Relaxed point defects in SrAl2O4 (P63)

Each is one defect in a periodic cell, named by the atoms that it adds and removes. Nearby atoms may have rearranged, and its site needn't be the most stable one. Unless it was free, the lattice is the bulk crystal's, which may come from another functional.

As in place of one Al atom (Al35AsO72Sr18, charge +2), loosely relaxed in r2SCAN:
126
Lattice="8.9048 0 -8.4006 -4.4524 7.7118 -8.4006 4.4524 7.7118 8.4006" pbc="T T T"
Sr 4.586 7.437 -12.774
Al 7.574 2.606 -10.858
Al 2.854 5.26 -10.876
Al 7.355 7.566 -10.922
O 2.814 8.615 -10.875
As 3.109 10.278 -10.903
O 5.934 8.627 -10.841
O 4.47 5.933 -10.715
O 6.061 3.467 -10.572
O 7.222 11.271 -10.645
O -0.077 8.435 -10.546
Al 5.818 5.099 -9.967
Al 6.06 10.142 -10.021
O 1.671 6.113 -9.898
O 7.23 6.133 -9.928
Al 1.433 7.825 -9.94
O 4.333 10.781 -9.847
O 1.72 8.49 -8.363
O 6.459 9.807 -8.375
O 5.294 4.901 -8.303
Sr -0.009 5.083 -8.253
Sr 8.899 5.167 -8.283
Sr 4.522 7.622 -8.32
Sr -0.106 10.211 -8.253
Sr 4.466 12.957 -8.169
Al 1.607 7.87 -6.709
Al 6.035 10.163 -6.709
Al 5.79 5.1 -6.638
O -2.857 6.867 -6.554
O 2.961 6.778 -6.511
O 6.033 6.835 -6.49
O 0.086 7.01 -6.48
O 4.429 9.483 -6.544
O 7.394 14.514 -6.504
O 1.581 4.178 -6.368
O 8.949 7.001 -6.413
O 6.054 11.9 -6.424
O 8.894 1.738 -6.324
O 7.3 4.229 -6.321
O 2.877 11.982 -6.35
Al 2.881 5.199 -5.756
Al -1.435 7.599 -5.831
Al 7.422 7.635 -5.793
O 1.645 9.349 -5.768
O -1.546 9.351 -5.804
O 7.292 9.375 -5.787
Al 3.101 10.328 -5.781
Al 7.312 12.93 -5.761
Al 7.517 2.603 -5.734
O 4.465 4.443 -5.7
O 8.944 12.3 -5.609
O 6.127 1.586 -5.541
Sr 8.977 5.306 -4.456
Sr 0.007 5.106 -4.353
Sr 4.42 12.845 -4.317
O -1.562 7.007 -4.18
Sr 4.457 7.712 -4.181
Sr 4.249 2.541 -4.061
O 2.416 5.53 -4.101
O 7.375 7.089 -4.131
Sr 0.035 10.298 -4.061
O 3.639 10.523 -4.128
O 6.823 13.314 -4.119
O 8.138 2.955 -4.035
Sr 8.909 10.273 -4.042
Al 11.758 5.312 -2.475
Al 7.382 7.56 -2.452
Al 3.112 10.293 -2.478
Al 2.868 15.264 -2.466
O 1.519 0.955 -2.352
Al 2.864 5.259 -2.433
O 2.871 8.556 -2.366
O 4.509 5.884 -2.329
O 5.969 8.592 -2.298
O 11.804 8.585 -2.264
O 0.028 13.648 -2.297
O 6.115 3.411 -2.243
O -0.07 8.459 -2.174
O 1.606 11.166 -2.167
O 7.303 11.236 -2.186
O 2.897 3.531 -2.07
O 8.859 8.449 -2.095
O 7.307 6.022 -1.58
Al 1.482 7.844 -1.583
Al 6.023 10.188 -1.577
Al 1.561 2.506 -1.546
O -0.01 3.281 -1.524
Al 5.835 5.104 -1.547
O 1.649 6.105 -1.499
O 10.545 6.111 -1.487
Al 10.41 7.864 -1.498
O 4.432 10.916 -1.51
Al 1.357 12.799 -1.545
O 2.786 13.814 -1.485
Sr 8.875 10.307 -0.167
Sr -0.008 10.267 -0.133
Sr 0.013 0.008 -0.003
Sr 4.412 7.8 -0.006
O 1.914 2.071 0.112
O 5.356 4.712 0.06
O 1.609 8.463 0.054
O 6.484 9.836 0.074
O 0.79 12.567 0.103
O 10.504 8.471 0.156
Al 5.807 5.093 1.708
Al 1.555 7.874 1.698
Al 6.017 10.154 1.723
Al 1.337 12.837 1.736
Al 1.569 2.438 1.784
O 2.927 6.783 1.81
O 6.046 6.827 1.77
Al 10.46 7.883 1.805
O 4.394 9.503 1.853
O 2.839 11.971 2.042
O 1.588 4.18 2.062
O 8.957 7 2.07
O 4.467 4.461 2.647
Al 2.9 5.236 2.614
Al 7.378 7.568 2.624
Al 3.067 10.327 2.634
O 1.637 9.319 2.687
O 7.205 9.308 2.689
Sr 4.417 7.751 4.237
O 2.454 5.683 4.259
O 7.266 6.989 4.277
O 3.631 10.513 4.282

As in place of one Al atom (Al35AsO72Sr18), relaxed in r2SCAN:
126
Lattice="8.9048 0 -8.4006 -4.4524 7.7118 -8.4006 4.4524 7.7118 8.4006" pbc="T T T"
Sr 4.263 7.698 -12.663
Al 3.057 10.344 -10.957
Al 2.877 5.27 -10.903
Al -1.535 7.581 -10.86
Al 7.36 7.59 -10.891
O 5.989 8.695 -10.905
Al 7.584 2.634 -10.81
O 4.479 5.96 -10.72
O 2.907 8.625 -10.706
O 7.348 11.292 -10.606
O 6.073 3.503 -10.543
O -0.047 8.476 -10.539
O 4.471 11.069 -10.23
Al 6.018 10.244 -10.108
O 1.648 6.116 -9.976
Al 1.505 7.863 -9.974
Al 5.817 5.142 -9.941
O 7.213 6.189 -9.849
Sr 8.831 10.278 -8.534
Sr 4.426 7.691 -8.415
O 6.369 9.864 -8.431
O 5.266 4.954 -8.283
Sr 0.029 5.135 -8.261
O 1.609 8.428 -8.32
Sr 4.453 12.765 -8.29
Sr 8.943 5.227 -8.243
Al 1.548 7.841 -6.674
Al 5.991 10.116 -6.735
O 7.414 14.285 -6.718
Al 5.834 5.226 -6.642
O 2.922 6.75 -6.555
O 4.361 9.487 -6.603
O -2.908 6.807 -6.478
O 5.935 6.973 -6.451
O 8.957 7.092 -6.465
O 8.81 1.786 -6.406
O 1.646 4.146 -6.361
O 0.032 6.976 -6.419
O 6.003 11.835 -6.38
O 2.8 11.943 -6.382
O 7.465 4.653 -6.317
As 7.211 2.549 -5.966
Al 2.937 5.191 -5.767
Al -1.499 7.557 -5.752
Al 7.427 7.621 -5.789
O 7.27 9.369 -5.806
Al 3.065 10.313 -5.78
Al 7.36 12.797 -5.816
O 4.543 4.468 -5.694
O -1.681 9.302 -5.699
O 1.646 9.287 -5.684
O 8.944 12.061 -5.734
O 6.34 0.974 -5.241
Sr 0.067 5.115 -4.368
Sr 8.904 5.135 -4.372
Sr 4.488 12.837 -4.384
O 7.779 2.916 -4.295
Sr 4.458 7.733 -4.203
O 3.7 10.524 -4.158
O 6.918 13.277 -4.182
O 2.464 5.574 -4.124
O -1.459 6.962 -4.111
O 7.452 7.098 -4.115
Sr 4.443 2.54 -4.007
Sr 8.911 10.202 -4.036
Sr -0.011 10.261 -4.047
Al 2.883 5.298 -2.451
Al 3.142 10.321 -2.511
Al 11.78 5.329 -2.447
Al 7.394 7.578 -2.437
O 2.879 8.594 -2.387
O 5.994 8.642 -2.355
O 1.541 0.965 -2.341
O 4.498 5.968 -2.311
O 1.642 11.208 -2.251
O 0.05 13.694 -2.27
O 11.805 8.616 -2.191
O 7.324 11.251 -2.18
O 6.03 3.47 -2.135
O 2.875 3.557 -2.12
O -0.058 8.481 -2.11
O 8.872 8.466 -2.048
Al 1.514 7.891 -1.563
Al 6.035 10.208 -1.583
Al 1.392 12.806 -1.57
Al 1.568 2.522 -1.535
O 0.002 3.297 -1.474
Al 5.804 5.113 -1.536
O 1.671 6.148 -1.514
O 7.244 6.107 -1.492
O 4.449 10.953 -1.527
O 2.794 13.856 -1.465
O 10.602 6.132 -1.419
Al 10.412 7.872 -1.43
Sr 4.426 2.559 -0.103
Sr 8.9 10.339 -0.114
Sr 4.467 7.721 0.012
Sr 0.052 15.336 -0.03
O 1.977 2.106 0.122
O 5.227 4.887 0.103
O 1.675 8.527 0.071
O 6.486 9.823 0.063
O 0.871 12.538 0.081
O 10.466 8.462 0.237
Al 1.584 7.902 1.707
Al 6.087 10.123 1.734
Al 1.352 12.776 1.746
Al 1.558 2.451 1.784
Al 5.757 5.123 1.753
O 2.922 6.768 1.814
Al 10.472 7.633 1.781
O 6.006 6.856 1.896
O 4.472 9.47 1.941
O 8.923 6.833 1.996
O 1.592 4.175 2.102
O 2.884 11.947 2.054
Al 7.434 7.549 2.624
O 7.37 9.307 2.623
O 4.453 4.486 2.738
Al 2.876 5.244 2.666
Al 3.129 10.32 2.679
O 1.726 9.285 2.768
Sr 4.407 7.758 4.246
O 2.424 5.708 4.302
O 7.365 7.011 4.291
O 3.671 10.527 4.335

As in place of one Al atom (Al35AsO72Sr18, charge +1, atomic moments summing to 0.8 μB), loosely relaxed in r2SCAN:
126
Lattice="8.9048 0 -8.4006 -4.4524 7.7118 -8.4006 4.4524 7.7118 8.4006" pbc="T T T"
Sr 4.439 7.598 -12.605
Al 3.069 10.311 -10.969
Al 2.864 5.273 -10.881
Al 7.351 7.57 -10.89
Al 7.593 2.608 -10.835
Al -1.544 7.565 -10.848
O 2.888 8.59 -10.774
O 5.97 8.661 -10.817
O 4.48 5.936 -10.683
O 6.08 3.484 -10.604
O 7.329 11.281 -10.637
O -0.048 8.454 -10.539
O 4.446 11.042 -10.184
Al 6.011 10.247 -10.087
Al 5.838 5.105 -9.953
Al 1.509 7.84 -9.982
O 1.64 6.096 -9.935
O 7.236 6.154 -9.862
Sr 4.447 7.731 -8.42
O 6.376 9.916 -8.408
O 5.313 4.841 -8.3
Sr 8.954 5.229 -8.256
O 1.646 8.424 -8.332
Sr 4.43 12.775 -8.271
Sr 0.016 5.137 -8.241
Al 5.767 5.175 -6.66
Al 1.57 7.846 -6.677
Al 6.015 10.152 -6.711
O 4.4 9.488 -6.557
O 7.4 14.41 -6.634
O -2.886 6.835 -6.534
O 2.947 6.756 -6.546
O 6.007 6.898 -6.544
O 8.852 1.766 -6.448
O 1.613 4.157 -6.355
O 0.053 6.99 -6.378
O 8.962 6.993 -6.354
O 6.022 11.874 -6.353
O 7.381 4.459 -6.265
O 2.825 11.955 -6.334
As 7.379 2.592 -5.913
Al 2.904 5.196 -5.761
Al -1.496 7.562 -5.756
Al 7.417 7.61 -5.787
O 7.3 9.356 -5.826
Al 3.086 10.314 -5.757
Al 7.34 12.885 -5.782
O 4.504 4.453 -5.688
O -1.676 9.304 -5.658
O 1.662 9.297 -5.696
O 8.934 12.172 -5.681
O 6.194 1.285 -5.406
Sr 0.034 5.124 -4.354
Sr 4.471 12.837 -4.351
O 7.968 2.874 -4.287
Sr 8.93 5.211 -4.244
Sr 4.44 7.73 -4.172
O 2.444 5.575 -4.114
O -1.597 6.937 -4.119
O 7.315 7.062 -4.129
Sr 8.911 10.247 -4.062
Sr 0.018 10.282 -4.058
O 3.686 10.505 -4.121
O 6.898 13.347 -4.144
Sr 4.321 2.56 -3.987
Al 11.788 5.321 -2.458
Al 7.355 7.577 -2.459
Al 3.131 10.311 -2.474
Al 2.868 5.294 -2.443
O 1.536 0.951 -2.306
O 4.485 5.957 -2.29
O 2.887 8.582 -2.313
O 5.966 8.642 -2.329
O 0.053 13.681 -2.273
O 6.038 3.469 -2.245
O -0.058 8.458 -2.187
O 11.81 8.588 -2.24
O 1.625 11.186 -2.211
O 7.304 11.245 -2.204
O 2.855 3.555 -2.116
O 8.866 8.437 -2.135
Al 5.824 5.093 -1.576
Al 1.484 7.869 -1.561
Al 6.011 10.218 -1.58
Al 1.387 12.796 -1.555
Al 1.563 2.514 -1.515
O 1.644 6.127 -1.512
O 7.269 6.085 -1.54
Al 10.406 7.859 -1.495
O 4.432 10.967 -1.504
O 2.789 13.839 -1.455
O -0.018 3.26 -1.443
O 10.586 6.115 -1.446
Sr -0.081 10.285 -0.166
Sr 8.861 10.306 -0.215
Sr 4.458 2.549 -0.131
Sr 0.054 15.324 -0.064
Sr 4.461 7.717 0.001
O 2.023 2.128 0.135
O 5.319 4.825 0.077
O 1.541 8.468 0.087
O 6.482 9.837 0.063
O 0.832 12.55 0.092
O 10.453 8.482 0.162
Al 5.77 5.102 1.742
Al 10.442 7.728 1.73
Al 1.551 7.874 1.732
Al 6.054 10.134 1.728
Al 1.345 12.801 1.747
Al 1.61 2.463 1.79
O 2.909 6.759 1.79
O 6.003 6.838 1.876
O 4.436 9.475 1.89
O 8.931 6.901 2.023
O 1.55 4.178 2.128
O 2.859 11.951 2.068
Al 7.404 7.552 2.635
O 4.435 4.47 2.69
Al 2.864 5.244 2.652
O 7.291 9.303 2.658
Al 3.116 10.314 2.671
O 1.707 9.282 2.762
Sr 4.431 7.751 4.232
O 2.437 5.717 4.293
O 7.327 7.001 4.299
O 3.706 10.509 4.318

As in place of one Al atom (Al35AsO72Sr18, charge +2), relaxed in HSE06:
126
Lattice="8.9048 0 -8.4006 -4.4524 7.7118 -8.4006 4.4524 7.7118 8.4006" pbc="T T T"
Sr 4.549 7.435 -12.567
Al 2.833 5.243 -10.874
Al 7.354 7.547 -10.89
O 2.844 8.574 -10.913
Al 3.068 10.292 -10.918
Al 7.363 13.007 -10.875
Al 7.599 2.593 -10.832
Al -1.546 7.559 -10.821
O 5.959 8.62 -10.789
O 4.463 5.884 -10.7
O 7.305 11.259 -10.67
O 6.076 3.453 -10.611
O -0.05 8.452 -10.534
Al 6.013 10.216 -10.076
O 4.43 10.983 -10.096
Al 5.821 5.068 -9.959
Al 1.519 7.832 -10.012
O 1.64 6.092 -9.919
O 7.212 6.126 -9.866
Sr 4.481 7.744 -8.389
O 1.726 8.446 -8.375
O 6.41 9.893 -8.407
O 5.22 4.782 -8.336
Sr 8.948 5.254 -8.26
Sr 4.413 12.8 -8.27
Sr 0.017 5.142 -8.232
Al 5.681 5.118 -6.715
O 6.105 6.795 -6.651
Al 1.591 7.873 -6.713
Al 6.051 10.17 -6.719
O -2.878 6.85 -6.55
O 8.823 1.848 -6.53
O 7.232 4.147 -6.478
O 2.956 6.777 -6.53
O 4.444 9.496 -6.53
O 7.41 14.524 -6.543
O 0.058 7.045 -6.418
O 6.063 11.906 -6.413
O 1.602 4.175 -6.338
O 2.87 11.972 -6.313
O 8.987 6.939 -6.245
As 7.543 2.646 -5.781
Al -1.49 7.57 -5.764
Al 7.411 7.584 -5.797
O 7.317 9.332 -5.844
Al 3.111 10.318 -5.753
Al 7.325 12.941 -5.771
O 6.19 1.637 -5.708
Al 2.881 5.221 -5.74
O 1.669 9.328 -5.744
O 4.48 4.487 -5.644
O -1.726 9.299 -5.604
O 8.936 12.275 -5.624
Sr 0.027 5.121 -4.367
Sr 4.445 12.835 -4.344
O 8.07 2.98 -4.219
O 2.426 5.588 -4.092
O -1.61 6.921 -4.129
O 7.202 7.043 -4.149
Sr 4.41 7.727 -4.113
Sr 0.032 10.276 -4.08
Sr 8.91 10.281 -4.1
O 3.656 10.498 -4.099
O 6.848 13.323 -4.129
Sr 4.265 2.601 -3.961
Sr 9.018 5.368 -4.046
Al 7.317 7.582 -2.489
Al 3.111 10.309 -2.451
Al 2.856 5.293 -2.425
O 1.534 0.94 -2.255
O 6.038 3.465 -2.295
O 4.476 5.945 -2.26
O 2.873 8.582 -2.264
O 5.936 8.628 -2.28
O 11.816 8.566 -2.272
O -0.061 8.439 -2.218
O 8.863 8.405 -2.243
O 1.603 11.182 -2.197
O 7.277 11.214 -2.215
O 0.052 13.679 -2.223
O 2.838 3.555 -2.108
Al 5.845 5.085 -1.606
O 7.305 6.06 -1.615
O 10.52 6.076 -1.569
Al 10.395 7.827 -1.581
Al 5.981 10.217 -1.558
Al 1.56 2.513 -1.485
O 1.629 6.116 -1.497
Al 1.461 7.856 -1.545
O 4.408 10.965 -1.479
Al 1.39 12.786 -1.525
O -0.035 3.223 -1.393
O 2.778 13.84 -1.422
Sr 8.838 10.253 -0.311
Sr -0.075 10.281 -0.21
Sr 4.494 2.545 -0.148
Sr 0.09 15.303 -0.097
Sr 4.471 7.727 0.034
O 5.424 4.784 0.057
O 1.433 8.424 0.111
O 10.426 8.425 0.075
O 6.48 9.85 0.081
O 0.814 12.54 0.117
O 2.06 2.14 0.159
Al 5.8 5.083 1.732
Al 10.45 7.802 1.68
Al 6.05 10.152 1.743
Al 1.655 2.499 1.796
O 2.905 6.761 1.764
Al 1.536 7.864 1.761
Al 1.349 12.813 1.757
O 6.032 6.82 1.872
O 4.435 9.485 1.894
O 8.966 7.002 2.088
O 2.853 11.957 2.085
O 1.519 4.194 2.156
O 4.426 4.438 2.617
Al 2.872 5.247 2.626
Al 7.394 7.569 2.668
O 7.251 9.313 2.709
Al 3.121 10.318 2.685
O 1.713 9.286 2.768
O 2.524 5.736 4.275
O 7.306 6.999 4.325
Sr 4.452 7.754 4.254
O 3.722 10.52 4.329

As in place of one Al atom (Al35AsO72Sr18, charge +1, atomic moments summing to 0.8 μB), relaxed in HSE06:
126
Lattice="8.9048 0 -8.4006 -4.4524 7.7118 -8.4006 4.4524 7.7118 8.4006" pbc="T T T"
Sr 4.437 7.587 -12.575
Al 3.063 10.314 -10.962
Al 2.859 5.267 -10.878
Al 7.361 7.569 -10.891
Al 7.59 2.616 -10.834
Al -1.538 7.562 -10.845
O 2.885 8.594 -10.774
O 5.978 8.656 -10.821
O 4.476 5.929 -10.683
O 6.078 3.489 -10.603
O 7.326 11.278 -10.637
O -0.046 8.455 -10.535
O 4.446 11.033 -10.179
Al 6.01 10.24 -10.087
Al 5.838 5.108 -9.951
Al 1.511 7.845 -9.974
O 1.652 6.104 -9.925
O 7.229 6.162 -9.855
Sr 4.445 7.73 -8.39
O 6.384 9.912 -8.409
O 5.311 4.835 -8.301
Sr 0.017 5.137 -8.252
Sr 8.953 5.231 -8.267
O 1.644 8.436 -8.326
Sr 4.431 12.782 -8.286
Al 5.769 5.167 -6.664
Al 1.563 7.849 -6.676
Al 6.023 10.156 -6.715
O 4.409 9.493 -6.553
O 7.397 14.416 -6.627
O -2.89 6.829 -6.528
O 2.936 6.757 -6.54
O 6.011 6.887 -6.539
O 8.844 1.784 -6.444
O 1.622 4.155 -6.365
O 0.044 6.995 -6.394
O 8.96 6.999 -6.371
O 2.825 11.946 -6.354
O 6.03 11.878 -6.366
O 7.383 4.437 -6.297
As 7.376 2.596 -5.905
Al 2.906 5.195 -5.759
Al -1.5 7.56 -5.754
Al 7.418 7.61 -5.789
O 7.298 9.354 -5.825
Al 3.088 10.313 -5.758
Al 7.344 12.886 -5.783
O 4.508 4.46 -5.682
O 1.669 9.291 -5.687
O 8.938 12.179 -5.673
O -1.692 9.298 -5.649
O 6.204 1.287 -5.41
Sr 0.036 5.122 -4.393
Sr 4.474 12.835 -4.387
O 7.949 2.883 -4.282
Sr 8.93 5.206 -4.289
O 2.436 5.555 -4.113
O -1.577 6.932 -4.118
O 7.336 7.063 -4.129
Sr 4.439 7.732 -4.149
Sr 8.913 10.249 -4.069
Sr 0.014 10.282 -4.064
O 3.679 10.526 -4.122
O 6.894 13.331 -4.143
Sr 4.323 2.564 -3.985
Al 11.782 5.316 -2.458
Al 7.363 7.574 -2.459
Al 3.129 10.321 -2.476
Al 2.862 5.289 -2.441
O 1.544 0.95 -2.31
O 4.478 5.952 -2.291
O 2.884 8.592 -2.32
O 5.974 8.638 -2.332
O 0.046 13.68 -2.271
O 6.033 3.471 -2.244
O -0.054 8.459 -2.187
O 11.807 8.595 -2.242
O 1.621 11.194 -2.216
O 7.302 11.24 -2.199
O 2.849 3.552 -2.107
O 8.87 8.436 -2.131
Al 5.817 5.093 -1.575
Al 1.489 7.878 -1.559
Al 6.01 10.211 -1.576
Al 1.382 12.8 -1.553
Al 1.559 2.507 -1.51
O 1.652 6.137 -1.506
O 7.257 6.088 -1.535
Al 10.41 7.86 -1.491
O 4.432 10.956 -1.497
O -0.022 3.249 -1.432
O 10.596 6.119 -1.438
O 2.779 13.846 -1.443
Sr 4.45 2.55 -0.153
Sr -0.076 10.289 -0.196
Sr 8.865 10.303 -0.235
Sr 4.463 7.716 0.029
Sr 0.051 15.315 -0.044
O 2.019 2.113 0.138
O 5.31 4.82 0.075
O 1.546 8.483 0.087
O 6.488 9.83 0.065
O 0.823 12.551 0.092
O 10.458 8.489 0.164
Al 5.769 5.094 1.738
Al 10.44 7.732 1.73
Al 1.549 7.884 1.73
Al 6.062 10.132 1.728
Al 1.345 12.796 1.744
Al 1.611 2.464 1.789
O 2.903 6.766 1.796
O 6.007 6.828 1.882
O 4.443 9.478 1.899
O 8.928 6.904 2.011
O 1.558 4.179 2.116
O 2.858 11.947 2.054
Al 7.404 7.55 2.639
O 4.434 4.477 2.695
Al 2.865 5.247 2.653
O 7.288 9.298 2.668
Al 3.118 10.315 2.672
O 1.711 9.285 2.765
O 2.429 5.709 4.294
O 7.348 6.998 4.303
Sr 4.43 7.755 4.256
O 3.698 10.528 4.319

As in place of one Al atom (Al35AsO72Sr18), loosely relaxed in HSE06:
126
Lattice="8.9048 0 -8.4006 -4.4524 7.7118 -8.4006 4.4524 7.7118 8.4006" pbc="T T T"
Sr 4.258 7.695 -12.636
Al 3.052 10.352 -10.956
Al 2.872 5.264 -10.9
Al -1.53 7.577 -10.86
Al 7.363 7.589 -10.892
O 5.991 8.69 -10.901
Al 7.582 2.643 -10.812
O 4.473 5.955 -10.718
O 2.899 8.632 -10.711
O 7.344 11.289 -10.604
O 6.072 3.508 -10.54
O -0.047 8.477 -10.535
O 4.467 11.06 -10.219
Al 6.015 10.238 -10.103
O 1.654 6.122 -9.97
Al 1.508 7.866 -9.968
Al 5.815 5.145 -9.937
O 7.206 6.197 -9.845
Sr 4.425 7.689 -8.383
O 6.374 9.868 -8.425
O 5.264 4.943 -8.281
Sr 0.028 5.138 -8.273
Sr 8.934 5.236 -8.251
O 1.61 8.438 -8.317
Sr 4.454 12.773 -8.3
Al 1.54 7.844 -6.675
Al 5.998 10.118 -6.731
O 7.42 14.281 -6.718
Al 5.838 5.217 -6.643
O 4.37 9.489 -6.591
O -2.911 6.8 -6.474
O 2.911 6.752 -6.545
O 8.957 7.101 -6.471
O 8.801 1.806 -6.396
O 1.66 4.142 -6.376
O 0.021 6.982 -6.436
O 5.934 6.964 -6.44
O 6.013 11.837 -6.39
O 2.797 11.936 -6.403
O 7.471 4.649 -6.343
As 7.205 2.552 -5.959
Al 2.941 5.189 -5.766
Al 7.427 7.616 -5.785
O 7.269 9.363 -5.801
Al 3.064 10.313 -5.781
Al 7.371 12.792 -5.818
O 4.548 4.476 -5.681
Al -1.504 7.556 -5.75
O -1.699 9.297 -5.687
O 1.648 9.285 -5.679
O 8.953 12.056 -5.734
O 6.366 0.982 -5.252
Sr 0.065 5.118 -4.408
Sr 8.897 5.135 -4.408
Sr 4.497 12.831 -4.418
O 7.76 2.928 -4.296
Sr 4.455 7.732 -4.184
O 3.691 10.541 -4.16
O 6.925 13.262 -4.182
O 2.452 5.552 -4.123
O -1.447 6.96 -4.11
O 7.461 7.091 -4.113
Sr -0.013 10.266 -4.053
Sr 4.44 2.541 -4.003
Sr 8.913 10.205 -4.04
Al 3.141 10.331 -2.513
Al 2.871 5.293 -2.448
Al 11.773 5.324 -2.45
Al 7.396 7.573 -2.437
O 2.875 8.604 -2.388
O 6.001 8.641 -2.361
O 1.548 0.963 -2.348
O 4.486 5.964 -2.313
O 1.64 11.215 -2.258
O 0.043 13.692 -2.271
O 11.802 8.623 -2.2
O 7.325 11.247 -2.174
O 6.024 3.473 -2.133
O 2.868 3.554 -2.11
O -0.059 8.486 -2.112
O 8.873 8.461 -2.043
Al 1.513 7.899 -1.561
Al 6.037 10.202 -1.581
Al 1.389 12.809 -1.572
Al 1.563 2.514 -1.53
O -0.002 3.284 -1.462
Al 5.792 5.115 -1.534
O 7.23 6.111 -1.483
O 1.675 6.159 -1.509
O 4.451 10.942 -1.52
O 2.784 13.863 -1.455
O 10.61 6.135 -1.415
Al 10.417 7.873 -1.429
Sr -0.071 10.283 -0.164
Sr 4.423 2.565 -0.13
Sr 8.905 10.332 -0.133
Sr 4.466 7.719 0.04
Sr 0.052 15.324 -0.013
O 1.976 2.089 0.124
O 5.212 4.89 0.103
O 1.673 8.537 0.072
O 6.492 9.81 0.064
O 0.868 12.538 0.077
O 10.479 8.466 0.237
Al 5.756 5.119 1.749
Al 1.581 7.911 1.707
Al 6.098 10.119 1.733
Al 1.357 12.768 1.74
Al 1.558 2.453 1.782
O 2.917 6.776 1.821
Al 10.484 7.636 1.78
O 6.014 6.849 1.9
O 4.482 9.47 1.95
O 8.933 6.839 1.992
O 2.889 11.941 2.036
O 1.601 4.176 2.088
Al 7.441 7.545 2.629
O 7.376 9.3 2.627
O 4.454 4.499 2.745
Al 2.876 5.248 2.665
Al 3.135 10.32 2.678
O 1.733 9.288 2.773
O 2.414 5.701 4.301
O 7.383 7.003 4.294
Sr 4.405 7.76 4.267
O 3.666 10.546 4.335

C in place of one Al atom (Al35CO72Sr18, charge +1), loosely relaxed in r2SCAN:
126
Lattice="8.9048 0 -8.4006 -4.4524 7.7118 -8.4006 4.4524 7.7118 8.4006" pbc="T T T"
Sr 4.452 7.611 -12.564
Al 3.08 10.3 -11.053
Al -1.564 7.563 -10.861
Al 7.338 7.568 -10.895
Al 2.86 5.279 -10.817
O 2.837 8.592 -10.824
O 6.062 3.482 -10.734
O 5.956 8.648 -10.75
O 7.333 11.264 -10.642
O 4.465 5.936 -10.527
O -0.068 8.45 -10.533
O 4.445 11.081 -10.28
Al 5.989 10.264 -10.088
Al 5.869 5.05 -9.955
Al 1.496 7.855 -9.963
O 1.619 6.107 -9.899
O 7.24 6.136 -9.894
O 6.321 10.002 -8.391
O 5.54 4.622 -8.288
Sr 8.86 5.145 -8.251
Sr 4.528 7.665 -8.339
O 1.643 8.459 -8.324
Sr 4.465 12.854 -8.267
Sr -0.027 5.157 -8.237
Al 1.566 7.884 -6.669
Al 6.021 10.182 -6.679
Al 5.841 4.898 -6.602
O 6.149 6.631 -6.557
O -2.915 6.864 -6.574
O 8.592 2.032 -6.457
O 2.932 6.78 -6.499
O 4.44 9.446 -6.469
O 7.459 14.549 -6.49
O 1.559 4.197 -6.388
O 0.018 7.078 -6.381
O 8.998 6.917 -6.335
O 6.043 11.913 -6.306
O 2.905 11.97 -6.334
O 7.302 3.931 -6.113
O 7.287 9.271 -5.877
Al 2.867 5.193 -5.755
Al 7.442 7.524 -5.785
Al -1.554 7.606 -5.77
O 6.429 1.802 -5.691
C 7.583 2.6 -5.679
O 4.43 4.403 -5.722
O 1.666 9.343 -5.697
Al 3.116 10.328 -5.729
O 8.915 12.21 -5.677
Al 7.339 12.966 -5.737
O -1.825 9.341 -5.641
O 8.081 2.699 -4.37
Sr -0.005 5.139 -4.346
Sr 8.933 5.105 -4.273
Sr 4.478 12.869 -4.305
O 2.434 5.52 -4.086
O -1.657 6.965 -4.137
O 7.33 7.008 -4.115
Sr 4.419 7.707 -4.132
Sr 8.871 10.243 -4.102
Sr -0.005 10.292 -4.07
O 3.676 10.542 -4.084
O 6.921 13.372 -4.081
Sr 4.357 2.574 -4.021
Al -1.327 2.601 -2.531
Al 11.792 5.301 -2.485
Al 7.362 7.56 -2.458
O 6.076 3.514 -2.393
Al 2.845 5.257 -2.403
O 11.801 8.579 -2.352
Al 3.114 10.303 -2.446
O 1.515 0.938 -2.303
O 2.871 8.565 -2.308
O 5.98 8.644 -2.342
O 0.049 13.677 -2.31
O 4.46 5.938 -2.236
O -0.064 8.443 -2.215
O 1.599 11.166 -2.187
O 7.297 11.246 -2.182
O 8.872 8.422 -2.141
O 2.863 3.522 -2.041
Al 5.83 5.062 -1.58
Al 1.463 7.842 -1.558
Al 10.433 7.845 -1.557
Al 6.01 10.212 -1.563
Al 1.365 12.793 -1.565
Al 1.514 2.503 -1.522
O -0.05 3.28 -1.539
O 1.605 6.094 -1.49
O 7.241 6.105 -1.489
O 10.6 6.102 -1.47
O 4.421 10.934 -1.461
O 2.783 13.818 -1.492
Sr 8.879 10.224 -0.241
Sr -0.091 10.282 -0.178
Sr 4.343 2.508 -0.064
Sr 0.027 15.374 -0.089
Sr 4.496 7.732 -0.012
O 5.371 4.699 0.068
O 1.496 8.444 0.085
O 10.572 8.47 0.083
O 6.503 9.815 0.073
O 0.781 12.569 0.077
O 1.836 2.076 0.159
Al 5.831 5.083 1.713
Al 1.554 7.857 1.729
Al 6.024 10.166 1.719
Al 1.312 12.829 1.725
Al 1.439 2.5 1.808
O 2.962 6.802 1.815
O 6.131 6.819 1.776
Al 10.603 7.983 1.752
O 4.404 9.498 1.814
O 2.823 11.975 2.04
O 1.564 4.222 2.066
O 9.076 7.188 2.135
Al 2.885 5.256 2.625
Al 7.436 7.613 2.636
Al 3.089 10.326 2.615
O 4.475 4.507 2.679
O 1.673 9.301 2.722
O 7.206 9.347 2.722
Sr 4.46 7.755 4.187
O 3.726 10.511 4.241
O 2.423 5.668 4.271
O 7.299 7.005 4.281
